Relaxed structures: P-4m2 InGaAs2(100) [zincblende (110)] on Pn-3m Cu2O(110)

1 cell of InGaAs2(100) on 1 of Cu2O(110), with [010] along [001]; the film is strained by +2.7% and +1.1% in the plane and −0.9% along its normal. The learned potential PET-MAD placed the film on the substrate, for up to three pairs of terminations. DFT then relaxed up to 6 Å on each side of the interface, with the rest of the substrate held and the rest of the film rigid, and the same atoms of each slab alone.

The strained slab of P-4m2 InGaAs2(100) [zincblende (110)] alone (12 As, 6 Ga and 6 In atoms), relaxed in r2SCAN+rVV10:
24
Lattice="4.2398 0 0 0 5.996 0 0 0 36" pbc="T T F"
As 2.758 5.436 6.518
In 0.637 4.059 7.143
Ga 2.763 0.63 8.681
As 0.643 1.99 8.717
In 0.638 3.65 10.799
As 2.759 5.251 10.776
Ga 2.756 0.631 12.831
As 0.637 1.994 12.829
In 0.635 3.636 14.875
As 2.756 5.218 14.876
Ga 2.756 0.631 16.922
As 0.637 1.994 16.921
In 0.635 3.636 18.967
As 2.756 5.218 18.968
Ga 2.756 0.631 21.014
As 0.637 1.994 21.012
In 0.635 3.636 23.058
As 2.756 5.218 23.059
Ga 2.76 0.643 25.079
As 0.641 2.018 25.135
As 2.762 5.195 27.107
In 0.644 3.608 27.28
Ga 2.756 1.02 28.732
As 0.639 2.105 29.482

The interface (12 As, 32 Cu, 6 Ga, 6 In and 16 O atoms), relaxed in r2SCAN+rVV10:
72
Lattice="4.2398 0 0 0 5.996 0 0 0 60.48" pbc="T T F"
Cu 1.817 3.002 6.618
O 2.245 0.005 7.301
O 0.049 3.002 7.271
Cu 3.363 1.411 7.429
Cu 3.365 4.595 7.434
Cu 1.143 0.005 8.748
Cu 0.923 2.997 8.934
O 0.05 0.005 10.247
Cu 3.24 1.518 10.291
O 2.153 3.004 10.314
Cu 3.244 4.486 10.285
Cu 1.06 0 11.769
Cu 1.06 2.998 11.769
O 2.12 0 13.268
Cu 3.18 1.499 13.268
O 0 2.998 13.268
Cu 3.18 4.497 13.268
Cu 1.06 0 14.767
Cu 1.06 2.998 14.767
O 0 0 16.266
Cu 3.18 1.499 16.266
O 2.12 2.998 16.266
Cu 3.18 4.497 16.266
Cu 1.06 0 17.765
Cu 1.06 2.998 17.765
O 2.12 0 19.264
Cu 3.18 1.499 19.264
O 0 2.998 19.264
Cu 3.18 4.497 19.264
Cu 1.06 0 20.763
Cu 1.06 2.998 20.763
O 0 0 22.262
Cu 3.18 1.499 22.262
O 2.12 2.998 22.262
Cu 3.18 4.497 22.262
Cu 1.06 0 23.761
Cu 1.06 2.998 23.761
Cu 3.211 1.496 25.241
Cu 3.21 4.486 25.225
O 2.154 5.989 25.224
O 0.035 2.991 25.279
Cu 0.953 5.973 26.618
Cu 1.007 2.984 26.85
Cu 3.002 1.504 28.11
Cu 3.01 4.424 28.136
O 4.048 5.953 28.063
O 1.958 2.975 28.396
Cu 1.25 0.006 29.25
As 2.545 0.39 31.076
Ga 0.418 5.18 31.506
In 2.354 1.938 33.19
As 0.256 3.489 33.248
As 2.434 0.284 35.247
Ga 0.315 4.923 35.286
In 2.426 1.92 37.312
As 0.307 3.502 37.313
As 2.428 0.279 39.358
Ga 0.307 4.912 39.359
In 2.426 1.92 41.404
As 0.307 3.502 41.405
As 2.428 0.279 43.449
Ga 0.307 4.912 43.451
In 2.426 1.92 45.495
As 0.307 3.502 45.496
As 2.428 0.279 47.541
Ga 0.307 4.912 47.542
In 2.429 1.934 49.571
As 0.31 3.534 49.596
As 2.434 0.272 51.652
Ga 0.314 4.91 51.689
In 2.428 2.344 53.226
As 0.31 3.719 53.853

The strained slab of P-4m2 InGaAs2(100) [zincblende (110)] alone (12 As, 6 Ga and 6 In atoms), relaxed in r2SCAN+rVV10:
24
Lattice="4.2398 0 0 0 5.996 0 0 0 36" pbc="T T F"
As 2.442 0.391 6.521
Ga 0.322 5.314 7.286
In 2.443 1.893 8.72
As 0.323 3.474 8.897
As 2.442 0.296 10.856
Ga 0.322 4.923 10.925
In 2.439 1.918 12.938
As 0.32 3.5 12.939
As 2.441 0.277 14.984
Ga 0.32 4.91 14.986
In 2.439 1.918 17.03
As 0.32 3.5 17.031
As 2.441 0.277 19.075
Ga 0.32 4.91 19.077
In 2.439 1.918 21.121
As 0.32 3.5 21.122
As 2.441 0.277 23.167
Ga 0.32 4.91 23.168
In 2.442 1.931 25.198
As 0.323 3.532 25.222
As 2.447 0.27 27.278
Ga 0.327 4.908 27.315
In 2.441 2.341 28.852
As 0.323 3.717 29.479
